Relaxed crystal structures

LaNbO4 (I41/amd), relaxed in r2SCAN+rVV10:
{"group": "I4_1/amd", "origin": 2, "cell": {"a": 7.561, "c": 6.867}, "sites": [["La", "4a", 0, 0.75, 0.125], ["Nb", "4b", 0, 0.25, 0.375], ["O", "16h", 0, 0.4348, 0.1992]]}

BaUO4 (Pbcm), relaxed in r2SCAN+rVV10:
{"group": "Pbcm", "cell": {"a": 5.759, "b": 8.107, "c": 8.225}, "sites": [["U", "4a", 0, 0, 0], ["Ba", "4d", 0.4786, 0.1963, 0.25], ["O", "4c", 0.1517, 0.25, 0], ["O", "4d", 0.8787, 0.0268, 0.25], ["O", "8e", 0.2959, 0.9235, 0.0698]]}

ZrTiO4 (I-4m2), relaxed in r2SCAN+rVV10:
{"group": "I-4m2", "cell": {"a": 3.891, "c": 10.131}, "sites": [["Ti", "2a", 0, 0, 0], ["Zr", "2c", 0, 0.5, 0.25], ["O", "4e", 0, 0, 0.1939], ["O", "4f", 0, 0.5, 0.0354]]}

CeThO4 (R-3m), relaxed in r2SCAN+rVV10:
{"group": "R-3m", "cell": {"a": 3.898, "c": 19.048}, "sites": [["Ce", "3a", 0, 0, 0], ["Th", "3b", 0, 0, 0.5], ["O", "6c", 0, 0, 0.1235], ["O", "6c", 0, 0, 0.3734]]}

CeThO4 (P63mc), relaxed in r2SCAN+rVV10:
{"group": "P6_3mc", "cell": {"a": 3.839, "c": 13.152}, "sites": [["Ce", "2a", 0, 0, 0], ["Th", "2b", "1/3", "2/3", 0.7429], ["O", "2a", 0, 0, 0.1731], ["O", "2b", "1/3", "2/3", 0.9368], ["O", "2b", "1/3", "2/3", 0.5563], ["O", "2b", "1/3", "2/3", 0.3004]]}

CeThO4 (P-3m1), relaxed in r2SCAN+rVV10:
{"group": "P-3m1", "cell": {"a": 3.884, "c": 38.257}, "sites": [["Ce", "1a", 0, 0, 0], ["Ce", "1b", 0, 0, 0.5], ["Ce", "2d", "1/3", "2/3", 0.0807], ["Ce", "2d", "1/3", "2/3", 0.4194], ["Th", "2d", "1/3", "2/3", 0.8369], ["Th", "2c", 0, 0, 0.2505], ["Th", "2d", "1/3", "2/3", 0.6639], ["O", "2d", "1/3", "2/3", 0.02], ["O", "2c", 0, 0, 0.0607], ["O", "2d", "1/3", "2/3", 0.8987], ["O", "2d", "1/3", "2/3", 0.141], ["O", "2c", 0, 0, 0.1832], ["O", "2d", "1/3", "2/3", 0.2286], ["O", "2d", "1/3", "2/3", 0.7279], ["O", "2c", 0, 0, 0.3143], ["O", "2d", "1/3", "2/3", 0.3577], ["O", "2d", "1/3", "2/3", 0.6007], ["O", "2c", 0, 0, 0.4394], ["O", "2d", "1/3", "2/3", 0.4799]]}

AcNbO4 (I-4), relaxed in r2SCAN+rVV10:
{"group": "I-4", "cell": {"a": 5.476, "c": 30.398}, "sites": [["Ac", "2a", 0, 0, 0], ["Ac", "4e", 0, 0, 0.299], ["Ac", "4f", 0, 0.5, 0.0974], ["Nb", "2b", 0, 0, 0.5], ["Nb", "4e", 0, 0, 0.1844], ["Nb", "4f", 0, 0.5, 0.6034], ["O", "8g", 0.1494, 0.2473, 0.4678], ["O", "8g", 0.1517, 0.7247, 0.9334], ["O", "8g", 0.1684, 0.1823, 0.7745], ["O", "8g", 0.1903, 0.7281, 0.6352], ["O", "8g", 0.1991, 0.244, 0.1583]]}

AcNbO4 (P21/c), relaxed in r2SCAN+rVV10:
{"group": "P2_1/n", "cell": {"a": 7.449, "b": 7.533, "c": 7.183, "beta": 111.46}, "sites": [["Ac", "4e", 0.2811, 0.157, 0.1121], ["Nb", "4e", 0.2969, 0.1797, 0.6131], ["O", "4e", 0.2484, 0.9981, 0.4278], ["O", "4e", 0.3973, 0.3484, 0.4913], ["O", "4e", 0.5066, 0.129, 0.8423], ["O", "4e", 0.1236, 0.2291, 0.7401]]}

AcNbO4 (Cmc21), relaxed in r2SCAN+rVV10:
{"group": "Cmc2_1", "cell": {"a": 4.007, "b": 14.475, "c": 5.814}, "sites": [["Ac", "4a", 0, 0.8408, 0.47], ["Nb", "4a", 0, 0.4129, 0.0121], ["O", "4a", 0, 0.3368, 0.7537], ["O", "4a", 0, 0.3015, 0.2138], ["O", "4a", 0, 0.4683, 0.3595], ["O", "4a", 0, 0.9194, 0.0432]]}

AcNbO4 (Pnma), relaxed in r2SCAN+rVV10:
{"group": "Pnma", "cell": {"a": 5.978, "b": 3.981, "c": 14.46}, "sites": [["Ac", "4c", 0.1337, 0.25, 0.116], ["Nb", "4c", 0.6604, 0.75, 0.1535], ["O", "4c", 0.4022, 0.75, 0.0864], ["O", "4c", 0.8839, 0.75, 0.0556], ["O", "4c", 0.0162, 0.75, 0.2252], ["O", "4c", 0.7012, 0.25, 0.1691]]}

LaNbO4 (Pnma), relaxed in r2SCAN+rVV10:
{"group": "Pnma", "cell": {"a": 5.983, "b": 3.888, "c": 14.206}, "sites": [["La", "4c", 0.1136, 0.25, 0.1143], ["Nb", "4c", 0.6477, 0.75, 0.1526], ["O", "4c", 0.3849, 0.75, 0.0882], ["O", "4c", 0.8751, 0.75, 0.0527], ["O", "4c", 0.0214, 0.75, 0.2219], ["O", "4c", 0.7047, 0.25, 0.1698]]}

AcNbO4 (Pnma), relaxed in HSE06:
{"group": "Pnma", "cell": {"a": 6.085, "b": 3.941, "c": 14.665}, "sites": [["Ac", "4c", 0.134, 0.25, 0.1129], ["Nb", "4c", 0.3318, 0.25, 0.8437], ["O", "4c", 0.086, 0.25, 0.5928], ["O", "4c", 0.1143, 0.25, 0.9423], ["O", "4c", 0.2196, 0.25, 0.3301], ["O", "4c", 0.4586, 0.25, 0.7233]]}

AcTaO4 (Pnma), relaxed in r2SCAN+rVV10:
{"group": "Pnma", "cell": {"a": 5.874, "b": 3.987, "c": 14.681}, "sites": [["Ac", "4c", 0.1543, 0.25, 0.1102], ["Ta", "4c", 0.681, 0.75, 0.1585], ["O", "4c", 0.4173, 0.75, 0.089], ["O", "4c", 0.8935, 0.75, 0.0563], ["O", "4c", 0.0184, 0.75, 0.2238], ["O", "4c", 0.7095, 0.25, 0.1702]]}

AcTaO4 (Pnma), relaxed in HSE06:
{"group": "Pnma", "cell": {"a": 5.921, "b": 3.966, "c": 14.9}, "sites": [["Ac", "4c", 0.1524, 0.25, 0.1074], ["Ta", "4c", 0.6867, 0.75, 0.1615], ["O", "4c", 0.4231, 0.75, 0.0951], ["O", "4c", 0.8925, 0.75, 0.0577], ["O", "4c", 0.0313, 0.75, 0.222], ["O", "4c", 0.7236, 0.25, 0.1715]]}
